Relaxed crystal structures

AgSeCN (R3m), relaxed in r2SCAN:
{"group": "R3m", "cell": {"a": 4.484, "c": 17.653}, "sites": [["Ag", "3a", 0, 0, 0], ["C", "3a", 0, 0, 0.1919], ["N", "3a", 0, 0, 0.1262], ["Se", "3a", 0, 0, 0.2946]]}

AuSCN (R3m), relaxed in r2SCAN:
{"group": "R3m", "cell": {"a": 4.077, "c": 17.667}, "sites": [["Au", "3a", 0, 0, 0], ["C", "3a", 0, 0, 0.1836], ["N", "3a", 0, 0, 0.1177], ["S", "3a", 0, 0, 0.2772]]}

CuSeCN (R3m), relaxed in r2SCAN:
{"group": "R3m", "cell": {"a": 4.015, "c": 16.794}, "sites": [["Cu", "3a", 0, 0, 0], ["C", "3a", 0, 0, 0.1814], ["N", "3a", 0, 0, 0.1122], ["Se", "3a", 0, 0, 0.29]]}
